Relaxed surfaces of ZnSrSe2 (P-4m2)

Miller indices refer to the conventional cell with roughly a = 4.3 Å, c = 6.6 Å. A slab's termination, or an adsorbate's site, needn't be the most stable one. Unless it was free, the lattice is the bulk crystal's, which may come from another functional.

A (111) slab (24 Se, 12 Sr and 12 Zn atoms), relaxed in r2SCAN+rVV10 with the first 22 atoms held:
48
Lattice="6.0934 0 0 0 14.5069 0 0 0 31.9895" pbc="T T F"
Se 1.523 6.503 12.388
Se 4.57 13.756 12.388
Zn 3.047 4.694 13.23
Zn 0 11.947 13.23
Se 1.523 2.885 14.071
Se 4.57 10.139 14.071
Sr 3.047 0.427 14.612
Sr 0 7.681 14.612
Se 4.57 5.223 15.153
Se 1.523 12.476 15.153
Zn 0 3.414 15.995
Zn 3.047 10.668 15.995
Se 4.57 1.605 16.836
Se 1.523 8.859 16.836
Sr 3.047 6.401 17.377
Sr 0 13.654 17.377
Se 1.523 3.943 17.918
Se 4.57 11.197 17.918
Zn 3.047 2.134 18.76
Zn 0 9.388 18.76
Se 1.523 0.326 19.601
Se 4.57 7.579 19.601
Sr 3.877 4.918 8.643
Se 0.904 4.362 8.665
Sr 0.554 10.126 8.769
Se 4.143 11.516 9.129
Se 5.059 7.63 9.337
Se 1.431 14.346 9.597
Zn 5.674 13.074 10.288
Zn 0.175 5.795 10.525
Zn 2.804 12.807 10.851
Sr 0.968 2.489 11.11
Se 4.361 3.915 11.34
Se 1.27 10.943 11.477
Sr 3.494 8.951 11.561
Sr 0.447 5.131 20.428
Se 4.317 3.139 20.512
Se 1.314 10.167 20.65
Sr 4.015 11.592 20.879
Zn 5.851 1.275 21.138
Zn 3.222 8.287 21.464
Zn 2.627 1.008 21.701
Se 4.478 14.243 22.393
Se 2.013 6.452 22.652
Se 1.096 2.565 22.861
Sr 3.601 3.956 23.221
Sr 0.83 9.164 23.346
Se 3.951 9.72 23.325

A (111) slab (12 Se, 6 Sr and 6 Zn atoms), relaxed in r2SCAN+rVV10 with the first 10 atoms held:
24
Lattice="6.0934 0 0 3.0467 7.2534 0 0 0 31.1481" pbc="T T F"
Zn 6.093 3.414 12.388
Se 4.57 1.605 13.23
Sr 3.047 6.401 13.771
Se 7.617 3.943 14.312
Zn 3.047 2.134 15.153
Se 1.523 0.326 15.995
Sr 6.093 5.121 16.536
Se 4.57 2.664 17.077
Zn 6.093 0.855 17.918
Se 7.617 6.299 18.76
Sr 6.772 2.473 8.12
Se 3.831 2.992 8.119
Se 3.112 7.02 9.252
Zn 3.459 4.686 9.877
Sr 3.407 0.651 10.403
Se 1.687 3.125 10.784
Se 5.013 5.47 11.764
Sr 2.594 3.439 18.962
Se 1.186 1.157 20.223
Zn 5.977 6.655 20.645
Zn 2.83 6.387 20.949
Se 4.52 4.648 20.951
Sr 5.622 2.35 22.423
Se 7.338 6.957 22.644

A (113) slab (28 Se, 14 Sr and 14 Zn atoms), relaxed in r2SCAN+rVV10 with the first 22 atoms held:
56
Lattice="6.0934 0 0 0 22.5275 0 0 0 27.8635" pbc="T T F"
Se 1.523 8.177 11.996
Se 4.57 19.441 11.996
Zn 3.047 10.166 12.151
Zn 0 21.43 12.151
Se 4.57 0.891 12.306
Se 1.523 12.155 12.306
Sr 0 3.298 13.042
Sr 3.047 14.562 13.042
Se 4.57 5.705 13.777
Se 1.523 16.968 13.777
Zn 0 7.694 13.932
Zn 3.047 18.957 13.932
Se 4.57 9.683 14.087
Se 1.523 20.946 14.087
Sr 3.047 0.826 14.822
Sr 0 12.089 14.822
Se 1.523 3.232 15.557
Se 4.57 14.496 15.557
Zn 3.047 5.221 15.712
Zn 0 16.485 15.712
Se 1.523 7.21 15.867
Se 4.57 18.474 15.867
Se 3.603 1.214 8.115
Se 0.677 13.218 8.308
Se 1.247 17.558 8.647
Sr 0.467 1.982 8.717
Zn 1.747 15.238 8.886
Zn 3.67 3.372 9.126
Se 5.377 4.875 9.08
Sr 3.196 19.696 9.355
Zn 4.769 13.022 9.599
Sr 0.975 10.548 9.844
Se 4.065 10.703 9.913
Se 1.176 21.789 10.07
Se 3.839 15.136 10.238
Zn 2.969 0.851 10.537
Se 2.121 3.269 10.963
Sr 3.464 6.14 11.086
Sr 6.053 17.028 11.232
Sr 6.053 20.887 16.632
Sr 3.464 9.247 16.778
Se 2.121 12.118 16.901
Zn 2.969 14.536 17.327
Se 3.839 0.252 17.626
Se 1.176 16.126 17.793
Se 4.065 4.684 17.95
Sr 0.975 4.84 18.019
Zn 4.769 2.366 18.265
Sr 3.196 18.219 18.509
Zn 3.67 12.015 18.737
Se 5.377 10.512 18.784
Zn 1.747 0.15 18.978
Sr 0.467 13.406 19.147
Se 1.247 20.356 19.217
Se 0.677 2.169 19.556
Se 3.603 14.173 19.749

A (210) slab (28 Se, 14 Sr and 14 Zn atoms), relaxed in r2SCAN+rVV10 with the first 20 atoms held:
56
Lattice="11.6685 0 0 4.2418 10.8702 0 0 0 28.8884" pbc="T T F"
Sr 5.834 0 12.517
Se 8.682 4.372 12.517
Sr 2.121 5.435 12.517
Se 4.968 9.807 12.517
Se 1.66 2.694 13.481
Zn 6.364 4.348 13.481
Se 9.615 8.129 13.481
Zn 14.319 9.783 13.481
Se 5.5 2.198 14.444
Sr 10.607 3.261 14.444
Se 13.455 7.633 14.444
Sr 6.894 8.696 14.444
Se 10.146 0.52 15.408
Zn 3.182 2.174 15.408
Se 6.433 5.955 15.408
Zn 11.137 7.609 15.408
Se 2.318 0.023 16.371
Sr 7.425 1.087 16.371
Se 10.273 5.459 16.371
Sr 3.712 6.522 16.371
Se 4.335 3.969 7.734
Sr 8.641 10.11 8.549
Se 14.832 8.285 8.924
Se 6.664 0.974 9.167
Sr 5.47 6.344 9.235
Sr 1.98 3.582 9.372
Se 11.601 1.463 9.658
Zn 5.077 2.728 9.656
Se 8.22 7.46 9.672
Sr 8.887 2.334 10.341
Zn 12.945 8.116 10.338
Zn 15.349 10.056 10.4
Se 11.76 6.055 10.456
Se 3.505 0.999 10.681
Se 4.847 4.577 11.514
Zn 9.456 6.565 11.549
Se 12.937 10.275 11.593
Zn 1.346 1.119 11.711
Se 2.635 3.912 17.193
Zn 7.975 5.489 17.234
Se 10.955 9.131 17.284
Zn 15.773 10.757 17.416
Zn 2.708 1.761 18.383
Sr 11.561 3.844 18.539
Se 14.861 8.577 18.496
Sr 8.223 9.542 18.512
Se 8.338 3.32 18.556
Zn 12.531 7.947 18.649
Se 5.056 1.355 18.844
Se 6.772 7.003 18.826
Se 0.661 1.047 19.414
Zn 6.237 3.095 19.84
Sr 3.752 6.058 20.154
Se 12.139 6.237 20.275
Sr 8.413 5.461 20.673
Se 5.815 4.439 21.693
